Relaxed crystal structures

Tl2TcBr6 (Fm-3m), relaxed in r2SCAN:
{"group": "Fm-3m", "cell": {"a": 10.383}, "sites": [["Tl", "8c", 0.25, 0.25, 0.25], ["Tc", "4a", 0, 0, 0], ["Br", "24e", 0.2422, 0, 0]]}

Rb2TcBr6 (Fm-3m), relaxed in r2SCAN:
{"group": "Fm-3m", "cell": {"a": 10.58}, "sites": [["Rb", "8c", 0.25, 0.25, 0.25], ["Tc", "4a", 0, 0, 0], ["Br", "24e", 0.2387, 0, 0]]}

Rb2TcI6 (Fm-3m), relaxed in r2SCAN:
{"group": "Fm-3m", "cell": {"a": 11.451}, "sites": [["Rb", "8c", 0.25, 0.25, 0.25], ["Tc", "4a", 0, 0, 0], ["I", "24e", 0.24, 0, 0]]}

CsRbTc2Br6 (Fm-3m), relaxed in r2SCAN:
{"group": "Fm-3m", "cell": {"a": 11.004}, "sites": [["Cs", "4a", 0, 0, 0], ["Rb", "4b", 0.5, 0.5, 0.5], ["Tc", "8c", 0.25, 0.25, 0.25], ["Br", "24d", 0, 0.25, 0.25]]}

CsRbTc2I6 (Fm-3m), relaxed in r2SCAN:
{"group": "Fm-3m", "cell": {"a": 11.794}, "sites": [["Cs", "4a", 0, 0, 0], ["Rb", "4b", 0.5, 0.5, 0.5], ["Tc", "8c", 0.25, 0.25, 0.25], ["I", "24d", 0, 0.25, 0.25]]}

Cs2TcBr6 (Fm-3m), relaxed in r2SCAN:
{"group": "Fm-3m", "cell": {"a": 10.838}, "sites": [["Cs", "8c", 0.25, 0.25, 0.25], ["Tc", "4a", 0, 0, 0], ["Br", "24e", 0.2335, 0, 0]]}

Cs2AgTcBr6 (Fm-3m), relaxed in r2SCAN:
{"group": "Fm-3m", "cell": {"a": 10.929}, "sites": [["Cs", "8c", 0.25, 0.25, 0.25], ["Tc", "4a", 0, 0, 0], ["Ag", "4b", 0.5, 0.5, 0.5], ["Br", "24e", 0.2417, 0, 0]]}

Cs2HgTcBr6 (Fm-3m), relaxed in r2SCAN:
{"group": "Fm-3m", "cell": {"a": 11.437}, "sites": [["Cs", "8c", 0.25, 0.25, 0.25], ["Tc", "4a", 0, 0, 0], ["Hg", "4b", 0.5, 0.5, 0.5], ["Br", "24e", 0.2223, 0, 0]]}

Cs2CdTcBr6 (Fm-3m), relaxed in r2SCAN:
{"group": "Fm-3m", "cell": {"a": 11.087}, "sites": [["Cs", "8c", 0.25, 0.25, 0.25], ["Tc", "4a", 0, 0, 0], ["Cd", "4b", 0.5, 0.5, 0.5], ["Br", "24e", 0.2485, 0, 0]]}

Rb2CdTcBr6 (Fm-3m), relaxed in r2SCAN:
{"group": "Fm-3m", "cell": {"a": 11.014}, "sites": [["Rb", "8c", 0.25, 0.25, 0.25], ["Tc", "4a", 0, 0, 0], ["Cd", "4b", 0.5, 0.5, 0.5], ["Br", "24e", 0.2486, 0, 0]]}

Ag2TcBr6 (Fm-3m), relaxed in r2SCAN:
{"group": "Fm-3m", "cell": {"a": 10.022}, "sites": [["Ag", "8c", 0.25, 0.25, 0.25], ["Tc", "4a", 0, 0, 0], ["Br", "24e", 0.2485, 0, 0]]}

Cs2TcI6 (Fm-3m), relaxed in r2SCAN:
{"group": "Fm-3m", "cell": {"a": 11.631}, "sites": [["Cs", "8c", 0.25, 0.25, 0.25], ["Tc", "4a", 0, 0, 0], ["I", "24e", 0.2369, 0, 0]]}
